Relaxed structures: I4/mmm Na3PaF8(110) on Fd-3m Si(110)

1 cell of Na3PaF8(110) on 2 of Si(110), with [1-1-1] along [1-1-2]; the film is strained by +1.5% and +1.2% in the plane and −1.6% along its normal. The learned potential PET-MAD placed the film on the substrate, for up to three pairs of terminations. DFT then relaxed up to 6 Å on each side of the interface, with the rest of the substrate held and the rest of the film rigid, and the same atoms of each slab alone.

The interface (40 F, 4 H, 15 Na, 5 Pa and 48 Si atoms), relaxed in r2SCAN+rVV10:
112
Lattice="3.8403 5.431 0 -3.8403 5.431 0 0 0 57.6" pbc="T T F"
H 0.008 2.223 7.236
H -1.909 4.58 7.235
H 1.932 4.58 7.235
H 0.008 7.654 7.236
Si 0.008 1.355 8.452
Si -1.913 5.451 8.451
Si 1.927 5.451 8.451
Si 0.008 6.786 8.452
Si 0.006 2.723 10.351
Si -1.913 4.077 10.35
Si 1.927 4.077 10.35
Si 0.006 8.154 10.351
Si 0.004 1.359 12.264
Si -1.918 5.435 12.265
Si 1.922 5.435 12.265
Si 0.004 6.79 12.264
Si 0 2.716 14.179
Si -1.92 4.073 14.179
Si 1.92 4.073 14.179
Si 0 8.146 14.179
Si 0 1.358 16.099
Si -1.92 5.431 16.099
Si 1.92 5.431 16.099
Si 0 6.789 16.099
Si 0 2.716 18.019
Si -1.92 4.073 18.019
Si 1.92 4.073 18.019
Si 0 8.146 18.019
Si 0 1.358 19.939
Si -1.92 5.431 19.939
Si 1.92 5.431 19.939
Si 0 6.789 19.939
Si 0 2.716 21.859
Si -1.92 4.073 21.859
Si 1.92 4.073 21.859
Si 0 8.146 21.859
Si 0 1.358 23.779
Si -1.92 5.431 23.779
Si 1.92 5.431 23.779
Si 0 6.789 23.779
Si 0.03 2.71 25.681
Si -1.883 4.075 25.735
Si 1.939 4.08 25.721
Si 0.025 8.152 25.714
Si 0.05 1.321 27.563
Si -1.882 5.394 27.703
Si 1.98 5.397 27.677
Si 0.051 6.75 27.655
Si 0.05 8.527 29.161
Si 0.086 2.749 29.386
Si 1.938 4.188 29.735
Si -1.787 4.155 29.756
F -0.01 1.665 30.636
Na 1.766 6.858 31.517
F -0.502 6.558 31.69
F 0.509 3.252 32.661
F 1.452 8.62 32.83
Na -0.732 9.638 32.812
Pa -0.858 4.866 32.988
F -2.823 5.728 33.104
F 1.273 5.58 33.276
F -0.809 6.252 34.68
F -0.842 3.679 34.841
Na 1.058 2.064 34.851
Na 1.194 7.432 34.942
F -0.769 9.003 34.919
F 3.095 6.187 35.207
F 1.269 3.414 36.729
Na -0.74 4.742 36.831
Pa 3.074 4.727 36.822
F -2.712 5.874 36.829
F 0.926 8.761 36.825
F 1.255 5.955 36.883
F 3.195 6.018 38.621
F -0.919 8.888 38.627
Na 1.135 2.019 38.661
Na 1.139 7.444 38.737
F -0.931 3.458 38.775
F -0.64 6.018 38.78
F 0.885 3.32 40.564
Pa -0.785 4.733 40.567
Na 3.061 4.736 40.566
F 1.144 5.877 40.572
F -2.462 6.137 40.565
F 1.132 9.007 40.574
F -0.919 3.457 42.36
F -0.646 6.018 42.354
Na 1.136 7.45 42.395
Na 1.139 2.013 42.471
F 3.2 6.018 42.514
F -0.931 8.889 42.509
F 1.132 3.576 44.308
Na -0.779 4.736 44.3
Pa 3.056 4.733 44.301
F -2.696 5.877 44.306
F 1.378 6.137 44.298
F 0.885 8.751 44.298
F 3.189 6.025 46.106
F -0.913 8.883 46.109
Na 1.139 2.018 46.285
Na 1.143 7.446 46.25
F -0.835 3.435 46.386
F -0.724 6.036 46.385
Na 3.068 4.737 47.934
F 1.215 5.997 48.088
F 1.07 8.898 48.089
F 1.015 3.482 48.206
Pa -0.778 4.736 48.19
F -2.578 5.982 48.203
Na 1.147 7.445 49.71
F -1.006 3.432 49.922
F -0.544 6.041 49.921

The strained slab of I4/mmm Na3PaF8(110) alone (40 F, 15 Na and 5 Pa atoms), relaxed in r2SCAN+rVV10:
60
Lattice="3.8403 5.431 0 -3.8403 5.431 0 0 0 32" pbc="T T F"
F -0.876 3.19 6.651
F -0.488 5.812 6.653
Na 1.242 7.212 6.805
F 1.119 3.269 8.408
Pa -0.683 4.499 8.361
F -2.488 5.724 8.405
F 1.264 5.756 8.442
F 1.213 8.666 8.443
Na 3.158 4.495 8.654
F -0.737 3.216 10.168
F -0.631 5.784 10.165
Na 1.235 1.782 10.276
Na 1.236 7.214 10.357
F 3.138 5.787 10.493
F -0.674 8.635 10.499
F 1.311 3.253 12.208
Na -0.687 4.502 12.205
F -2.688 5.745 12.2
Pa 3.152 4.499 12.288
F 1.387 5.801 12.314
F 1.075 8.628 12.319
Na 1.229 1.786 14.117
F 3.288 5.785 14.077
F -0.826 8.655 14.083
F -0.838 3.225 14.231
F -0.547 5.785 14.236
Na 1.232 7.211 14.193
F 0.978 3.087 16.02
Pa -0.692 4.5 16.023
Na 3.154 4.503 16.023
F 1.237 5.643 16.028
F -2.369 5.904 16.021
F 1.225 8.774 16.03
F -0.826 3.224 17.817
F -0.553 5.785 17.811
Na 1.232 1.78 17.927
Na 1.229 7.216 17.851
F 3.293 5.785 17.97
F -0.838 8.656 17.965
F 1.225 3.343 19.764
Na -0.686 4.503 19.756
Pa 3.149 4.5 19.757
F -2.603 5.643 19.762
F 1.471 5.904 19.755
F 0.978 8.518 19.754
F 3.282 5.791 21.562
F -0.82 8.65 21.566
Na 1.232 1.785 21.741
Na 1.236 7.213 21.706
F -0.742 3.202 21.842
F -0.631 5.803 21.841
Na 3.161 4.504 23.391
F 1.308 5.764 23.544
F 1.163 8.665 23.545
Pa -0.685 4.502 23.646
F 1.109 3.249 23.662
F -2.485 5.749 23.659
Na 1.24 7.212 25.166
F -0.913 3.199 25.378
F -0.451 5.808 25.377
